Relaxed point defects in Pd2Ge (P-62m)

Each is one defect in a periodic cell, named by the atoms that it adds and removes. Nearby atoms may have rearranged, and its site needn't be the most stable one. Unless it was free, the lattice is the bulk crystal's, which may come from another functional.

One interstitial Cu atom (CuGe27Pd54), relaxed in r2SCAN with the lattice free:
82
Lattice="-0.0001 0.0001 -10.6129 0 -11.5815 -0.0001 -10.0299 5.7907 0.0001" pbc="T T T"
Pd -1.244 -9.264 -10.571
Pd -4.738 -8.029 -10.571
Ge -9.992 -5.78 -10.604
Ge -3.382 -5.766 -10.604
Pd -4.061 -0.091 -10.571
Ge -6.699 -0.048 -10.604
Pd -0.748 -5.939 -10.549
Pd -1.429 -2.184 -10.549
Pd -7.866 2.32 -10.549
Ge -6.659 -7.693 -8.83
Pd -2.519 -7.347 -8.829
Pd -5.126 -5.744 -8.826
Pd -9.102 -4.28 -8.826
Pd -2.453 -4.247 -8.827
Ge -6.691 -3.865 -8.823
Ge -0.004 -3.865 -8.836
Ge -10.023 -1.978 -8.83
Ge -3.392 -1.922 -8.83
Pd -5.846 -1.569 -8.826
Pd -8.479 -0.003 -8.827
Pd -1.764 0.054 -8.829
Pd -5.761 1.49 -8.829
Ge -3.348 1.926 -8.828
Pd -9.142 4.238 -8.827
Pd -1.245 -9.264 -7.085
Pd -4.738 -8.03 -7.085
Pd -0.747 -5.946 -7.107
Pd -1.435 -2.181 -7.107
Pd -4.06 -0.091 -7.085
Pd -7.861 2.323 -7.107
Ge -9.995 -5.782 -7.05
Pd -7.396 -5.789 -7.024
Ge -3.379 -5.767 -7.05
Pd -4.672 -3.512 -7.024
Pd -8.006 -2.292 -7.024
Ge -6.699 -0.045 -7.05
Ge -0.004 -3.865 -5.917
Ge -6.667 -7.702 -5.354
Pd -2.523 -7.366 -5.362
Ge -10.026 -1.967 -5.354
Ge -3.38 -1.925 -5.354
Pd -1.777 0.068 -5.362
Pd -5.742 1.496 -5.362
Pd -2.354 -4.263 -5.264
Pd -8.514 0.09 -5.264
Ge -3.348 1.926 -5.343
Pd -9.205 4.161 -5.264
Pd -5.12 -5.773 -5.241
Pd -9.129 -4.27 -5.241
Ge -6.691 -3.865 -5.188
Pd -5.823 -1.55 -5.241
Pd -1.364 -9.296 -3.52
Pd -4.651 -8.117 -3.52
Pd -0.74 -6.258 -3.519
Pd -7.442 -5.894 -3.522
Ge -3.294 -5.843 -3.522
Cu -0.004 -3.865 -3.531
Pd -4.558 -3.5 -3.522
Pd -8.073 -2.2 -3.522
Pd -1.71 -2.031 -3.519
Pd -4.028 0.028 -3.52
Ge -0.073 -0.027 -3.522
Ge -6.676 0.066 -3.522
Pd -7.594 2.486 -3.519
Ge -6.691 -3.865 -1.861
Pd -5.121 -5.773 -1.803
Pd -9.129 -4.27 -1.803
Pd -2.359 -4.264 -1.777
Pd -5.823 -1.55 -1.803
Pd -8.511 0.087 -1.777
Pd -9.203 4.165 -1.777
Ge -6.667 -7.701 -1.685
Pd -2.523 -7.366 -1.678
Ge -10.026 -1.967 -1.685
Ge -3.38 -1.926 -1.685
Pd -1.777 0.067 -1.678
Pd -5.743 1.495 -1.678
Ge -3.348 1.926 -1.701
Ge -0.004 -3.865 -1.145
Pd -7.394 -5.783 -0.018
Pd -4.678 -3.514 -0.018
Pd -8.001 -2.297 -0.018
